Relaxed structures from a DFT study of the aqueous oxidation of the Si-Si bond of Si(OH)2F-SiH3 (a cluster model of silicon) by peracetic acid; 3 further explicit waters, multistep oxidation

They can include metastable forms and fragments. Learned potentials proposed many of the starting structures.

The reactants' complex (2 C, 1 F, 15 H, 8 O and 2 Si atoms, singlet), relaxed in B3LYP-D4 in a continuum of water:
28
pbc="F F F"
O 1.675 0.766 1.022
Si 0.792 2.017 0.476
O -0.781 1.616 0.228
F 0.79 3.157 1.643
Si 1.74 2.962 -1.437
O -1.319 -0.078 -1.779
O 0.047 -0.471 -1.928
C 0.366 -1.583 -1.227
C 1.8 -1.948 -1.447
O -0.421 -2.18 -0.52
O 0.364 -1.195 2.262
O -2.039 0.202 2.059
O -3.043 -1.637 0.366
H 1.23 0.01 1.506
H -1.296 1.16 0.964
H 3.113 3.429 -1.112
H 1.811 1.959 -2.527
H 0.925 4.12 -1.883
H -1.231 0.619 -1.066
H 1.831 -2.924 -1.957
H 2.28 -2.059 -0.464
H 2.329 -1.197 -2.046
H -0.506 -0.75 2.375
H 0.202 -1.842 1.555
H -2.664 0.59 2.69
H -2.545 -0.462 1.518
H -2.175 -1.804 -0.063
H -3.276 -2.477 0.791

The products' complex (2 C, 1 F, 15 H, 8 O and 2 Si atoms, singlet), relaxed in B3LYP-D4 in a continuum of water:
28
pbc="F F F"
O 1.316 -1.952 -1.609
Si -0.06 -1.201 -1.996
O 0.128 0.246 -2.693
F -0.732 -2.137 -3.123
Si -2.603 -1.269 -0.125
O -1.082 -1.14 -0.745
O 1.219 0.811 0.983
C 0.476 0.16 1.727
C 0.885 -1.147 2.333
O -0.742 0.543 2.023
O 3.187 -0.573 -0.333
O -1.676 2.625 0.766
O 0.344 2.358 -1.062
H 2.051 -1.444 -1.159
H 0.205 1.066 -2.132
H -2.525 -1.956 1.183
H -3.187 0.081 0.041
H -3.444 -2.06 -1.056
H -2.538 2.351 0.414
H 1.976 -1.199 2.431
H 0.393 -1.307 3.302
H 0.558 -1.945 1.646
H 2.592 0.001 0.205
H 3.671 0.033 -0.915
H -1.085 2.694 -0.02
H -1.042 1.385 1.53
H 0.767 1.908 -0.289
H 0.947 3.07 -1.327

An intermediate (2 C, 1 F, 15 H, 8 O and 2 Si atoms, singlet), relaxed in B3LYP-D4 in a continuum of water:
28
pbc="F F F"
O -0.49 -1.462 -0.939
Si -1.123 0.038 -1.398
O -2.044 0.785 -0.194
F -2.531 -0.7 -2.097
Si -0.698 1.005 -3.516
O 0.362 0.907 -0.904
O 0.717 0.727 0.505
C 1.992 0.398 0.711
C 2.92 0.275 -0.448
O 2.306 0.218 1.888
O -1.72 1.142 2.483
O -0.327 -2.406 1.625
O 0.101 -0.473 3.208
H -1.027 -2.203 -1.259
H -2.983 0.552 -0.237
H -1.871 1.825 -3.935
H 0.506 1.87 -3.638
H -0.556 -0.083 -4.526
H -0.63 0.221 2.949
H 3.925 0.035 -0.081
H 2.93 1.211 -1.024
H 2.559 -0.516 -1.121
H -1.784 1.052 1.495
H -1.489 2.07 2.645
H -0.33 -2.026 0.709
H 0.4 -3.049 1.639
H -0.082 -1.301 2.604
H 0.969 -0.112 2.854
